Relaxed structures from a DFT study of an adlayer of NiCp on Ni(111)

They can include metastable forms and reference structures, such as a clean host or a free molecule. Learned potentials proposed many of the starting structures, and made any amorphous part.

A slab (C15H15Ni67, net moment 39.4 μB), relaxed in rev-vdW-DF2 with the first 32 atoms held:
97
Lattice="9.8909 0 0 -4.9455 8.5658 0 0 0 25" pbc="T T F"
Ni 0 0 6
Ni 2.473 0 6
Ni 4.946 0 6
Ni 7.418 0 6
Ni -1.236 2.141 6
Ni 1.236 2.141 6
Ni 3.709 2.141 6
Ni 6.182 2.141 6
Ni -2.473 4.283 6
Ni 0 4.283 6
Ni 2.473 4.283 6
Ni 4.946 4.283 6
Ni -3.709 6.424 6
Ni -1.236 6.424 6
Ni 1.236 6.424 6
Ni 3.709 6.424 6
Ni 0 1.428 8.019
Ni 2.473 1.428 8.019
Ni 4.946 1.428 8.019
Ni 7.418 1.428 8.019
Ni -1.236 3.569 8.019
Ni 1.236 3.569 8.019
Ni 3.709 3.569 8.019
Ni 6.182 3.569 8.019
Ni -2.473 5.71 8.019
Ni 0 5.71 8.019
Ni 2.473 5.71 8.019
Ni 4.946 5.71 8.019
Ni -3.709 7.852 8.019
Ni -1.236 7.852 8.019
Ni 1.236 7.852 8.019
Ni 3.709 7.852 8.019
Ni 3.699 0.73 10.016
Ni 6.217 0.73 10.025
Ni 8.654 0.701 10.037
Ni -0.005 2.809 10.023
Ni -1.235 4.99 10
Ni 1.264 5.001 10.038
Ni 3.707 4.984 10.037
Ni 6.192 4.994 10.032
Ni -2.467 7.142 10.026
Ni 0.017 7.131 9.999
Ni 4.951 7.128 10.018
Ni 1.256 0.718 10.056
Ni 4.952 2.836 10.059
Ni 2.458 2.865 10.062
Ni 7.413 2.867 10.073
Ni 2.468 7.148 10.07
Ni 4.958 0.037 11.891
Ni 0.003 4.22 11.891
Ni 8.643 2.123 12.049
Ni 4.986 4.301 11.993
Ni -1.206 6.416 12.004
Ni 3.727 6.417 12.007
Ni 6.173 6.428 12.047
Ni -4.915 8.537 11.986
Ni 3.691 2.138 12.053
Ni -2.446 4.348 12.121
Ni 1.213 6.416 12.108
Ni -2.441 8.503 12.092
Ni 1.21 2.124 12.163
Ni 6.148 2.146 12.16
Ni 2.502 4.316 12.18
Ni 2.493 8.516 12.18
C 7.461 1.377 13.855
C 2.547 2.855 13.852
Ni -0.205 5.188 13.882
Ni -0.349 7.692 13.893
H 8.358 2.018 13.996
H 3.426 2.186 13.979
Ni -2.43 6.251 14.06
C 6.128 1.894 14.185
C 1.206 2.379 14.198
C 2.623 4.265 14.216
C 2.541 8.528 14.216
H 3.563 4.766 14.443
H 1.026 1.345 14.508
H 5.987 2.932 14.498
H 3.462 8.004 14.474
C 5.401 0.817 14.874
C 0.521 3.479 14.89
C 1.397 4.607 14.938
C 1.292 8.226 14.924
H 5.23 7.679 15.195
H 5.215 4.966 15.324
C 6.063 5.615 15.519
C -3.822 7.042 15.458
H 4.613 1.049 15.594
H -0.287 3.282 15.598
H 1.399 5.371 15.721
H 1.27 7.473 15.717
C -2.524 7.496 15.832
C -2.533 5.183 15.921
H -2.225 8.536 15.934
H -2.235 4.151 16.086
C -1.718 6.345 16.116
H -0.711 6.356 16.528

A slab (C15H15Ni67, net moment 40.7 μB), relaxed in rev-vdW-DF2 with the first 32 atoms held:
97
Lattice="9.8909 0 0 -4.9455 8.5658 0 0 0 25" pbc="T T F"
Ni 0 0 6
Ni 2.473 0 6
Ni 4.946 0 6
Ni 7.418 0 6
Ni -1.236 2.141 6
Ni 1.236 2.141 6
Ni 3.709 2.141 6
Ni 6.182 2.141 6
Ni -2.473 4.283 6
Ni 0 4.283 6
Ni 2.473 4.283 6
Ni 4.946 4.283 6
Ni -3.709 6.424 6
Ni -1.236 6.424 6
Ni 1.236 6.424 6
Ni 3.709 6.424 6
Ni 0 1.428 8.019
Ni 2.473 1.428 8.019
Ni 4.946 1.428 8.019
Ni 7.418 1.428 8.019
Ni -1.236 3.569 8.019
Ni 1.236 3.569 8.019
Ni 3.709 3.569 8.019
Ni 6.182 3.569 8.019
Ni -2.473 5.71 8.019
Ni 0 5.71 8.019
Ni 2.473 5.71 8.019
Ni 4.946 5.71 8.019
Ni -3.709 7.852 8.019
Ni -1.236 7.852 8.019
Ni 1.236 7.852 8.019
Ni 3.709 7.852 8.019
Ni 1.239 0.719 10.029
Ni 3.714 0.721 10.012
Ni 6.211 0.734 10.032
Ni 7.421 2.858 10.047
Ni -1.233 5.01 10.026
Ni 1.245 4.989 10.022
Ni 3.716 4.998 10.012
Ni 6.181 4.998 10.018
Ni -2.464 7.143 10.038
Ni 0.004 7.119 10.015
Ni 4.949 7.142 10.022
Ni 8.654 0.709 10.062
Ni -0.008 2.842 10.061
Ni 2.482 2.845 10.05
Ni 4.959 2.839 10.066
Ni 2.469 7.159 10.056
Ni 0.047 8.536 11.9
Ni 2.464 0.033 12.047
Ni -2.464 4.338 11.994
Ni -0.017 4.302 12.021
Ni 2.501 4.286 12.029
Ni 4.932 4.303 12.008
Ni 1.237 6.394 12.035
Ni 3.714 6.419 12.004
Ni 6.166 6.417 12.028
Ni -4.919 8.557 12.021
Ni -1.227 2.148 12.089
Ni 3.702 2.131 12.1
Ni 1.235 2.155 12.091
Ni -1.247 6.457 12.126
Ni 6.166 2.196 12.164
Ni 2.456 8.526 12.183
C 7.42 1.604 13.844
Ni 4.04 0.335 13.868
Ni 1.25 3.738 13.9
H 8.445 2.037 13.978
Ni -2.72 7.25 13.986
C 7.147 0.208 14.205
C 6.241 2.39 14.194
H 6.284 3.462 14.399
H 2.999 8.112 14.551
H -0.127 6.023 14.783
C 5.852 0.187 14.898
C 5.315 1.511 14.909
H 4.651 6.214 14.865
H 0.138 0.332 14.999
H 2.559 5.977 15.097
C 0.459 5.197 15.176
C 5.546 6.706 15.238
C 1.881 5.161 15.323
C -4.12 8.115 15.309
H -1.101 3.628 15.574
C -0.054 3.92 15.566
H 0.669 7.971 15.621
H 4.619 1.907 15.654
C -3.172 6.043 15.715
C 2.245 3.862 15.791
H 6.857 4.97 15.803
C -2.798 8.32 15.823
C 1.048 3.1 15.947
H 3.258 3.53 16.004
H 2.6 0.715 16.058
C -2.224 7.036 16.084
H 0.973 2.084 16.321
H -1.248 6.85 16.523

A slab (C20H20Ni68, net moment 41 μB), relaxed in rev-vdW-DF2 with the first 32 atoms held:
108
Lattice="9.8909 0 0 -4.9455 8.5658 0 0 0 25" pbc="T T F"
Ni 0 0 6
Ni 2.473 0 6
Ni 4.946 0 6
Ni 7.418 0 6
Ni -1.236 2.141 6
Ni 1.236 2.141 6
Ni 3.709 2.141 6
Ni 6.182 2.141 6
Ni -2.473 4.283 6
Ni 0 4.283 6
Ni 2.473 4.283 6
Ni 4.946 4.283 6
Ni -3.709 6.424 6
Ni -1.236 6.424 6
Ni 1.236 6.424 6
Ni 3.709 6.424 6
Ni 0 1.428 8.019
Ni 2.473 1.428 8.019
Ni 4.946 1.428 8.019
Ni 7.418 1.428 8.019
Ni -1.236 3.569 8.019
Ni 1.236 3.569 8.019
Ni 3.709 3.569 8.019
Ni 6.182 3.569 8.019
Ni -2.473 5.71 8.019
Ni 0 5.71 8.019
Ni 2.473 5.71 8.019
Ni 4.946 5.71 8.019
Ni -3.709 7.852 8.019
Ni -1.236 7.852 8.019
Ni 1.236 7.852 8.019
Ni 3.709 7.852 8.019
Ni 3.707 0.72 10.027
Ni 8.652 0.72 10.027
Ni 0.008 2.859 10.024
Ni 2.476 2.857 10.02
Ni 4.954 2.859 10.024
Ni 7.422 2.857 10.02
Ni 1.245 4.988 10.02
Ni 6.191 4.988 10.019
Ni -2.458 7.147 10.042
Ni -0.003 7.136 10.029
Ni 2.487 7.147 10.042
Ni 4.943 7.136 10.029
Ni 1.247 0.704 10.056
Ni 6.193 0.704 10.056
Ni -1.223 5.007 10.064
Ni 3.723 5.007 10.065
Ni 0.002 0.025 12.016
Ni 4.947 0.025 12.015
Ni -1.23 2.192 11.995
Ni 1.24 2.164 12.042
Ni 3.716 2.192 11.995
Ni 6.185 2.164 12.042
Ni 1.231 6.415 11.965
Ni 6.177 6.415 11.965
Ni 2.45 0.018 12.132
Ni 7.396 0.018 12.132
Ni 0.027 4.284 12.093
Ni 2.486 4.253 12.063
Ni 4.972 4.284 12.093
Ni 7.432 4.253 12.063
Ni -1.237 6.409 12.125
Ni 3.708 6.409 12.125
C -1.048 8.129 13.709
C 3.898 8.129 13.709
H -0.083 0.172 13.773
H 4.862 0.172 13.773
Ni -2.699 5.64 13.941
Ni 2.247 5.64 13.942
Ni 1.193 3.489 14.042
Ni 6.139 3.488 14.042
C 2.692 0.198 14.24
C 7.637 0.197 14.241
H 2.497 1.272 14.217
H 7.442 1.271 14.217
H -0.031 6.268 14.4
H 4.916 6.268 14.4
C -0.973 6.81 14.369
C 3.974 6.81 14.369
H -1.228 4.005 14.958
H 3.718 4.002 14.957
C -2.804 7.916 15.234
C 2.142 7.914 15.234
H -0.393 1.47 15.308
H 4.555 1.467 15.308
C -0.276 3.705 15.389
C 4.67 3.702 15.389
C -1.977 6.775 15.404
C 2.97 6.774 15.404
C 0.176 2.36 15.559
C 5.123 2.358 15.559
H -3.677 8.145 15.844
H 1.269 8.143 15.845
C 0.727 4.571 15.947
C 5.672 4.57 15.947
H 0.617 5.634 16.134
H 5.561 5.633 16.134
C 1.421 2.404 16.259
C 6.367 2.403 16.259
H -1.959 6.14 16.291
H 2.989 6.139 16.291
H 2.032 1.554 16.548
H 6.979 1.554 16.548
C 1.743 3.743 16.51
C 6.688 3.743 16.51
H -2.312 4.086 17.03
H 2.634 4.085 17.03

A slab (C20H20Ni68, net moment 40.4 μB), relaxed in rev-vdW-DF2 with the first 32 atoms held:
108
Lattice="9.8909 0 0 -4.9455 8.5658 0 0 0 25" pbc="T T F"
Ni 0 0 6
Ni 2.473 0 6
Ni 4.946 0 6
Ni 7.418 0 6
Ni -1.236 2.141 6
Ni 1.236 2.141 6
Ni 3.709 2.141 6
Ni 6.182 2.141 6
Ni -2.473 4.283 6
Ni 0 4.283 6
Ni 2.473 4.283 6
Ni 4.946 4.283 6
Ni -3.709 6.424 6
Ni -1.236 6.424 6
Ni 1.236 6.424 6
Ni 3.709 6.424 6
Ni 0 1.428 8.019
Ni 2.473 1.428 8.019
Ni 4.946 1.428 8.019
Ni 7.418 1.428 8.019
Ni -1.236 3.569 8.019
Ni 1.236 3.569 8.019
Ni 3.709 3.569 8.019
Ni 6.182 3.569 8.019
Ni -2.473 5.71 8.019
Ni 0 5.71 8.019
Ni 2.473 5.71 8.019
Ni 4.946 5.71 8.019
Ni -3.709 7.852 8.019
Ni -1.236 7.852 8.019
Ni 1.236 7.852 8.019
Ni 3.709 7.852 8.019
Ni 1.241 0.706 10.044
Ni 3.706 0.721 10.031
Ni 8.657 0.715 10.027
Ni 2.48 2.842 10.016
Ni 7.429 2.839 10.022
Ni 0.003 2.858 10.04
Ni 1.229 4.981 10.019
Ni 3.729 4.986 10.04
Ni 6.181 4.988 10.042
Ni -2.449 7.127 10.043
Ni -0.012 7.132 10.033
Ni 2.469 7.137 10.015
Ni 4.946 7.155 10.011
Ni 6.171 0.718 10.05
Ni 4.967 2.866 10.052
Ni -1.218 5.015 10.077
Ni 1.255 2.141 12.039
Ni 3.725 2.179 12.016
Ni -2.442 4.261 11.973
Ni 2.444 4.297 11.976
Ni 1.251 6.391 11.973
Ni 3.695 6.438 11.992
Ni 6.14 6.469 11.963
Ni 0 8.531 12.014
Ni 2.473 8.548 12.025
Ni 9.871 0.004 12.092
Ni -1.195 2.112 12.076
Ni 6.212 2.132 12.096
Ni -2.523 8.547 12.056
Ni 0.017 4.233 12.151
Ni 4.974 4.339 12.24
Ni -1.218 6.359 12.3
H 4.833 0.029 13.833
H 3.614 2.322 13.812
C 4.563 2.933 13.787
C -0.983 7.887 13.779
Ni 6.706 5.386 13.944
Ni 7.576 2.972 13.994
C -2.348 8.366 14.031
Ni 8.463 0.653 14.061
Ni 0.149 2.653 14.13
H 2.357 0.846 14.227
C 4.423 4.321 14.234
H 3.463 4.846 14.239
H 1.651 7.514 14.264
C -0.857 6.592 14.414
C 5.713 2.37 14.54
H 0.093 6.105 14.601
H 4.188 6.871 14.633
H 5.783 1.313 14.771
C -2.999 7.359 14.849
C 2.233 7.837 15.128
C 5.428 4.596 15.247
C -2.049 6.366 15.21
C 3.599 7.449 15.344
C 6.194 3.378 15.447
H 1.427 4.966 15.414
H -3.929 7.551 15.368
H 2.823 2.683 15.588
C 1.004 3.981 15.6
C 1.747 2.772 15.697
C -0.356 3.674 15.912
H -1.162 4.38 16.018
C 0.862 1.73 16.06
H 5.25 5.315 16.051
C -0.447 2.272 16.189
H -2.076 5.835 16.162
H 1.137 0.701 16.251
H 6.735 3.165 16.373
C 1.705 8.257 16.389
H 5.632 0.032 16.577
H 8.573 1.733 16.558
C 3.877 7.63 16.727
H 4.824 7.441 17.232
C 2.714 8.122 17.355
H 2.624 8.375 18.41

A slab (C20H20Ni68, net moment 39.8 μB), relaxed in rev-vdW-DF2 with the first 32 atoms held:
108
Lattice="9.8909 0 0 -4.9455 8.5658 0 0 0 25" pbc="T T F"
Ni 0 0 6
Ni 2.473 0 6
Ni 4.946 0 6
Ni 7.418 0 6
Ni -1.236 2.141 6
Ni 1.236 2.141 6
Ni 3.709 2.141 6
Ni 6.182 2.141 6
Ni -2.473 4.283 6
Ni 0 4.283 6
Ni 2.473 4.283 6
Ni 4.946 4.283 6
Ni -3.709 6.424 6
Ni -1.236 6.424 6
Ni 1.236 6.424 6
Ni 3.709 6.424 6
Ni 0 1.428 8.019
Ni 2.473 1.428 8.019
Ni 4.946 1.428 8.019
Ni 7.418 1.428 8.019
Ni -1.236 3.569 8.019
Ni 1.236 3.569 8.019
Ni 3.709 3.569 8.019
Ni 6.182 3.569 8.019
Ni -2.473 5.71 8.019
Ni 0 5.71 8.019
Ni 2.473 5.71 8.019
Ni 4.946 5.71 8.019
Ni -3.709 7.852 8.019
Ni -1.236 7.852 8.019
Ni 1.236 7.852 8.019
Ni 3.709 7.852 8.019
Ni 1.262 0.706 10.048
Ni 3.692 0.723 10.023
Ni 6.207 0.72 10.041
Ni 8.657 0.696 10.028
Ni -0.006 2.836 10.029
Ni 4.963 2.832 10.049
Ni 7.411 2.846 10.032
Ni 2.473 2.866 10.027
Ni -1.217 5.004 10.034
Ni 1.257 4.982 10.017
Ni 3.71 4.989 10.03
Ni 6.184 5.008 10.027
Ni 0.002 7.12 10.016
Ni 4.966 7.124 10.03
Ni 2.478 7.156 10.034
Ni -2.452 7.144 10.098
Ni 4.934 0.004 11.893
Ni 1.248 2.142 12.036
Ni 8.661 2.123 12.016
Ni 3.672 2.199 12.039
Ni -2.455 4.277 11.952
Ni 0.042 4.261 11.995
Ni 4.969 4.27 12.013
Ni 1.284 6.372 11.982
Ni 3.717 6.43 12.016
Ni -4.919 8.56 11.967
Ni 2.52 4.303 12.143
Ni -3.705 6.424 12.125
Ni 6.122 2.137 12.214
Ni -1.141 6.401 12.204
Ni 2.463 8.519 12.193
Ni 2.524 0.037 12.258
C 7.678 1.502 13.719
C -2.603 6.978 13.742
H 8.666 2.06 13.775
Ni 4.625 5.496 13.946
H -3.648 6.462 13.931
Ni 0.769 7.603 13.911
Ni 4.341 1.036 13.989
Ni 2.281 2.873 14.085
C -1.467 6.179 14.202
C 7.686 0.158 14.337
C 6.523 2.217 14.288
H -0.35 3.833 14.265
H -1.582 5.107 14.346
H 6.479 3.305 14.367
H 3.637 8.107 14.418
C -2.498 8.286 14.395
H 1.57 0.323 14.592
C 0.462 3.518 14.912
H 1.67 5.389 15.105
C -0.674 6.972 15.122
C 6.632 0.101 15.315
C 5.884 1.366 15.26
C -1.355 8.265 15.271
H -0.061 1.382 15.372
C 1.533 4.346 15.378
C 0.608 2.229 15.503
H 4.834 3.851 15.722
C 5.197 4.86 15.901
H 3.294 6.092 15.96
C 4.381 6.051 15.983
H -0.166 6.5 15.97
H 5.375 1.772 16.14
H 3.632 0.243 16.216
H 1.736 8.049 16.217
C 1.757 2.259 16.323
C 2.33 3.555 16.253
C 6.463 5.173 16.467
H -2.589 4.483 16.562
C 5.181 7.059 16.597
H 3.181 3.898 16.829
H 4.851 8.072 16.825
H 2.117 1.436 16.934
C -3.455 6.509 16.907
H -2.633 7.031 17.392

A slab (C20H20Ni68, net moment 40.3 μB), relaxed in rev-vdW-DF2 with the first 32 atoms held:
108
Lattice="9.8909 0 0 -4.9455 8.5658 0 0 0 25" pbc="T T F"
Ni 0 0 6
Ni 2.473 0 6
Ni 4.946 0 6
Ni 7.418 0 6
Ni -1.236 2.141 6
Ni 1.236 2.141 6
Ni 3.709 2.141 6
Ni 6.182 2.141 6
Ni -2.473 4.283 6
Ni 0 4.283 6
Ni 2.473 4.283 6
Ni 4.946 4.283 6
Ni -3.709 6.424 6
Ni -1.236 6.424 6
Ni 1.236 6.424 6
Ni 3.709 6.424 6
Ni 0 1.428 8.019
Ni 2.473 1.428 8.019
Ni 4.946 1.428 8.019
Ni 7.418 1.428 8.019
Ni -1.236 3.569 8.019
Ni 1.236 3.569 8.019
Ni 3.709 3.569 8.019
Ni 6.182 3.569 8.019
Ni -2.473 5.71 8.019
Ni 0 5.71 8.019
Ni 2.473 5.71 8.019
Ni 4.946 5.71 8.019
Ni -3.709 7.852 8.019
Ni -1.236 7.852 8.019
Ni 1.236 7.852 8.019
Ni 3.709 7.852 8.019
Ni 3.702 0.729 9.995
Ni 6.203 0.719 10.002
Ni 2.454 2.857 10.021
Ni 4.96 2.86 10.033
Ni 1.235 4.97 10.02
Ni 3.706 4.988 10.035
Ni 6.19 5.012 10.045
Ni 0.016 7.114 9.995
Ni 2.491 7.139 10.034
Ni 4.968 7.128 10.045
Ni 1.252 0.714 10.05
Ni 8.652 0.706 10.051
Ni -0.024 2.834 10.075
Ni 7.415 2.847 10.051
Ni -1.222 5 10.051
Ni -2.451 7.145 10.061
Ni -0.001 8.555 11.871
Ni 3.672 2.209 11.975
Ni -2.462 4.283 11.988
Ni 4.949 4.298 12.049
Ni 1.286 6.344 11.975
Ni -4.933 8.56 11.987
Ni 2.543 0.066 12.127
Ni 6.097 2.12 12.097
Ni 1.236 2.152 12.092
Ni 0.02 4.263 12.09
Ni 2.478 4.276 12.071
Ni -3.654 6.445 12.146
Ni -1.134 6.438 12.127
Ni 3.736 6.404 12.051
Ni 2.421 8.488 12.098
Ni 8.651 2.129 12.156
C 7.375 1.387 13.602
C -2.452 7.146 13.634
H 8.379 1.967 13.857
H -3.474 6.556 13.877
Ni 4.307 1.047 13.954
Ni 4.867 5.647 14.017
Ni 0.596 7.471 13.954
Ni 0.144 2.935 14.111
C 7.414 0.044 14.243
C 6.23 2.092 14.241
H 1.532 0.514 14.301
H 6.184 3.179 14.261
H -1.262 5.344 14.301
C -1.317 6.431 14.28
H 3.386 8.024 14.261
C -2.502 8.483 14.283
H 3.78 3.444 15.106
H 2.415 5.812 15.104
C 6.468 0.011 15.321
C 5.73 1.291 15.32
C -0.815 7.236 15.355
C -1.553 8.514 15.357
C 4.146 4.402 15.461
C 3.427 5.649 15.46
H 2.338 2.627 15.851
C 1.265 2.753 15.881
C 0.549 3.995 15.883
H 0.979 4.987 15.855
C 5.456 4.664 15.966
C 4.31 6.652 15.963
H 0.542 0.65 16.121
C 0.314 1.709 16.056
C -0.831 3.697 16.06
H 6.239 3.932 16.125
H -1.632 4.425 16.128
H 4.068 7.697 16.121
H 5.304 1.714 16.234
C -0.967 2.295 16.185
H 1.676 7.996 16.235
H 3.25 0.535 16.268
H 7.991 1.757 16.324
C 5.549 6.042 16.272
H -0.38 6.817 16.267
H -3.458 6.553 16.652
